Relaxed crystal structures

RbLiCu2Br4 (I222), relaxed in r2SCAN+rVV10:
{"group": "I222", "cell": {"a": 6.711, "b": 7.892, "c": 8.477}, "sites": [["Rb", "2a", 0, 0, 0], ["Li", "2c", 0, 0, 0.5], ["Cu", "4j", 0, 0.5, 0.149], ["Br", "8k", 0.2319, 0.1749, 0.3296]]}

RbCuBr2 (P42/m), relaxed in r2SCAN+rVV10:
{"group": "P4_2/m", "cell": {"a": 7.792, "c": 5.165}, "sites": [["Rb", "2c", 0, 0.5, 0], ["Cu", "2a", 0, 0, 0], ["Br", "4j", 0.2537, 0.1485, 0]]}

RbCuBr2 (P42/m), relaxed in r2SCAN+rVV10:
{"group": "P4_2/m", "cell": {"a": 7.681, "c": 5.13}, "sites": [["Rb", "2c", 0, 0.5, 0], ["Cu", "2e", 0, 0, 0.25], ["Br", "4j", 0.2431, 0.136, 0]]}

RbLiCu2I4 (I222), relaxed in r2SCAN+rVV10:
{"group": "I222", "cell": {"a": 7.266, "b": 8.579, "c": 8.954}, "sites": [["Rb", "2a", 0, 0, 0], ["Li", "2c", 0, 0, 0.5], ["Cu", "4j", 0, 0.5, 0.1394], ["I", "8k", 0.2388, 0.1766, 0.3283]]}

RbNaCu2Br4 (I222), relaxed in r2SCAN:
{"group": "I222", "cell": {"a": 7.221, "b": 8.105, "c": 8.54}, "sites": [["Rb", "2a", 0, 0, 0], ["Na", "2c", 0, 0, 0.5], ["Cu", "4j", 0, 0.5, 0.1499], ["Br", "8k", 0.2616, 0.1782, 0.3148]]}

RbCu3Br4 (I222), relaxed in r2SCAN+rVV10:
{"group": "I222", "cell": {"a": 6.609, "b": 7.869, "c": 8.369}, "sites": [["Rb", "2a", 0, 0, 0], ["Cu", "2c", 0, 0, 0.5], ["Cu", "4j", 0, 0.5, 0.1516], ["Br", "8k", 0.2252, 0.1744, 0.3337]]}

RbCu3Cl4 (I222), relaxed in r2SCAN+rVV10:
{"group": "I222", "cell": {"a": 6.233, "b": 7.476, "c": 8.111}, "sites": [["Rb", "2a", 0, 0, 0], ["Cu", "2c", 0, 0, 0.5], ["Cu", "4j", 0, 0.5, 0.1583], ["Cl", "8k", 0.2248, 0.171, 0.3328]]}

RbCu3Cl4 (I222), relaxed in r2SCAN:
{"group": "I222", "cell": {"a": 6.261, "b": 7.636, "c": 8.327}, "sites": [["Rb", "2a", 0, 0, 0], ["Cu", "2c", 0, 0, 0.5], ["Cu", "4j", 0, 0.5, 0.1545], ["Cl", "8k", 0.2255, 0.1661, 0.335]]}

RbCu3Br2Cl2 (C2), relaxed in r2SCAN:
{"group": "I2", "cell": {"a": 7.871, "b": 8.486, "c": 6.46, "beta": 88.31}, "sites": [["Rb", "2a", 0, 0, 0], ["Cu", "2a", 0, 0.5135, 0], ["Cu", "2b", 0.5, 0.1569, 0], ["Cu", "2b", 0.5, 0.8559, 0], ["Br", "4c", 0.1758, 0.3394, 0.2169], ["Cl", "4c", 0.8427, 0.6677, 0.2338]]}

RbCu3Br2Cl2 (C2), relaxed in r2SCAN:
{"group": "I2", "cell": {"a": 6.446, "b": 7.86, "c": 8.487, "beta": 89.31}, "sites": [["Rb", "2a", 0, 0, 0], ["Cu", "2b", 0.5, 0.4739, 0], ["Cu", "4c", 0.0123, 0.4906, 0.8496], ["Br", "4c", 0.2283, 0.1608, 0.3361], ["Cl", "4c", 0.777, 0.826, 0.3356]]}

RbCu3Br2Cl2 (C2), relaxed in r2SCAN:
{"group": "I2", "cell": {"a": 8.787, "b": 6.057, "c": 7.973, "beta": 87.08}, "sites": [["Rb", "2a", 0, 0, 0], ["Cu", "2b", 0.5, -0.1497, 0], ["Cu", "4c", 0.8564, -0.0263, 0.5215], ["Br", "4c", 0.356, 0.1595, 0.1808], ["Cl", "4c", 0.3127, 0.7281, 0.8398]]}

RbCu3Cl4 (C2), relaxed in r2SCAN+rVV10:
{"group": "I2", "cell": {"a": 8.345, "b": 5.729, "c": 7.778, "beta": 86.15}, "sites": [["Rb", "2a", 0, 0, 0], ["Cu", "2b", 0.5, 0.808, 0], ["Cu", "4c", 0.8504, 0.9166, 0.546], ["Cl", "4c", 0.3678, 0.1001, 0.1939], ["Cl", "4c", 0.2948, 0.67, 0.8539]]}

RbCu3Br2Cl2 (C2), relaxed in r2SCAN+rVV10:
{"group": "I2", "cell": {"a": 7.685, "b": 8.253, "c": 6.44, "beta": 88.37}, "sites": [["Rb", "2a", 0, 0, 0], ["Cu", "2a", 0, 0.5144, 0], ["Cu", "2b", 0.5, 0.1603, 0], ["Cu", "2b", 0.5, 0.8516, 0], ["Br", "4c", 0.1805, 0.3376, 0.2165], ["Cl", "4c", 0.8368, 0.6697, 0.2331]]}

RbCu3Br4 (R32), relaxed in r2SCAN+rVV10:
{"group": "R32", "cell": {"a": 6.154, "c": 18.659}, "sites": [["Rb", "3a", 0, 0, 0], ["Cu", "9e", 0.2337, 0, 0.5], ["Br", "6c", 0, 0, 0.1852], ["Br", "6c", 0, 0, 0.3883]]}

RbCu3Cl4 (R32), relaxed in r2SCAN+rVV10:
{"group": "R32", "cell": {"a": 5.89, "c": 17.842}, "sites": [["Rb", "3a", 0, 0, 0], ["Cu", "9e", 0.2445, 0, 0.5], ["Cl", "6c", 0, 0, 0.1858], ["Cl", "6c", 0, 0, 0.3918]]}
